Relaxed surfaces of Ti8C5 (R-3m)

Miller indices refer to the conventional cell with roughly a = 6.1 Å, c = 14.8 Å. A slab's termination, or an adsorbate's site, needn't be the most stable one. Unless it was free, the lattice is the bulk crystal's, which may come from another functional.

A (01-12) slab (15 C and 24 Ti atoms), relaxed in r2SCAN with the first 13 atoms held:
39
Lattice="6.0826 0 0 0 6.121 0 0 0 25.594" pbc="T T F"
Ti 0.139 0 11.717
C 1.578 1.53 11.715
Ti 0.128 3.06 11.664
Ti 3.018 3.06 11.712
C 1.578 4.591 11.715
Ti 3.029 0 11.765
Ti 1.636 1.488 13.814
Ti 1.636 4.633 13.814
C 0.077 0 13.872
C 3.118 0 13.872
Ti 4.6 1.488 13.93
C 3.118 3.06 13.872
Ti 4.6 4.633 13.93
C 4.577 1.518 7.346
C 4.577 4.603 7.346
Ti 3.199 0 7.467
Ti 6.015 0 7.538
Ti 3.154 3.06 7.535
Ti 5.992 3.06 7.495
Ti 4.632 1.573 9.548
Ti 4.632 4.548 9.548
C 0.026 0 9.571
Ti 1.508 1.58 9.601
C 0.035 3.06 9.576
C 3.085 3.06 9.568
Ti 1.508 4.541 9.601
Ti 0.033 0 16.015
Ti 3.229 0 15.992
C 4.665 1.53 16.028
Ti 0.032 3.06 16.038
Ti 3.221 3.06 16.022
C 4.665 4.591 16.028
Ti 1.572 1.598 18.122
Ti 4.724 1.586 18.086
Ti 1.572 4.523 18.122
Ti 4.724 4.535 18.086
C 0.155 0 18.228
C 0.112 3.06 18.205
C 3.121 3.06 18.241

A (0001) slab (15 C and 24 Ti atoms), relaxed in r2SCAN with the first 13 atoms held:
39
Lattice="6.121 0 0 -3.0605 5.3009 0 0 0 28.2495" pbc="T T F"
Ti 0 1.816 12.301
Ti 3.06 1.767 12.322
Ti -1.488 4.393 12.301
Ti 1.488 4.393 12.301
C 0 0 13.474
C 3.06 0 13.474
C -1.53 2.65 13.474
C 1.53 2.65 13.474
Ti 1.573 0.908 14.646
Ti 4.548 0.908 14.646
Ti 0 3.534 14.625
Ti 3.06 3.485 14.646
C 3.06 1.767 15.949
Ti 1.56 0.901 7.416
Ti 4.561 0.901 7.416
Ti 0 3.534 7.375
Ti 3.06 3.499 7.416
C 0 1.759 8.48
C -1.537 4.422 8.48
C 1.537 4.422 8.48
C 3.06 1.767 8.552
Ti 0 0 9.659
Ti -1.479 2.68 9.717
Ti 1.479 2.68 9.717
Ti 0 5.242 9.717
C 0 3.534 11.007
Ti 0 0 17.239
Ti 3.06 0.04 17.245
Ti 1.565 2.63 17.245
Ti 4.556 2.63 17.245
C 1.535 0.887 18.425
C 4.585 0.887 18.425
C 3.06 3.528 18.425
C 0 3.534 18.467
Ti 0 1.689 19.582
Ti 3.06 1.767 19.563
Ti -1.598 4.456 19.582
Ti 1.598 4.456 19.582
C 0 0 20.686

A (01-15) slab (20 C and 32 Ti atoms), relaxed in r2SCAN with the first 21 atoms held:
52
Lattice="6.121 0 0 3.0605 10.1274 0 0 0 25.6805" pbc="T T F"
Ti 4.633 6.889 10.658
Ti 7.609 6.889 10.658
C 3.06 8.255 11.237
C 6.121 8.255 11.237
Ti 4.633 9.62 11.816
Ti 7.609 9.62 11.816
Ti 6.121 4.641 11.917
Ti 3.06 4.609 11.96
C 3.06 0.879 12.533
C 4.591 5.942 12.533
C 7.651 5.942 12.533
Ti 3.06 7.243 13.148
Ti 6.121 7.276 13.105
Ti 1.573 2.265 13.249
Ti 4.548 2.265 13.249
C 3.06 3.63 13.828
C 6.121 3.63 13.828
Ti 1.573 4.996 14.408
Ti 4.548 4.996 14.408
Ti 3.06 0.017 14.509
Ti 3.06 10.112 14.551
C 6.121 0.179 7.553
Ti 1.442 1.454 8.125
Ti 4.679 1.454 8.125
C 3.06 2.843 8.654
C 6.121 2.807 8.686
Ti 1.471 4.098 9.333
Ti 4.65 4.098 9.333
Ti 3.06 9.334 9.311
Ti 6.121 9.29 9.376
C 6.121 5.52 9.863
C 1.536 0.463 9.952
C 4.585 0.463 9.952
Ti 3.06 1.766 10.59
Ti 6.121 1.796 10.617
C 3.06 6.376 15.111
C 1.515 1.338 15.189
C 4.606 1.338 15.189
Ti 3.06 2.675 15.689
Ti 6.121 2.709 15.65
Ti 4.548 7.748 15.782
Ti 7.694 7.748 15.782
C 3.06 9.144 16.439
C 6.121 9.096 16.385
Ti 1.557 0.263 16.975
Ti 4.564 0.263 16.975
Ti 3.06 5.535 16.98
Ti 6.121 5.52 17.059
C 4.601 6.747 17.744
C 7.641 6.747 17.744
Ti 3.06 8.07 18.223
Ti 6.121 8.086 18.181
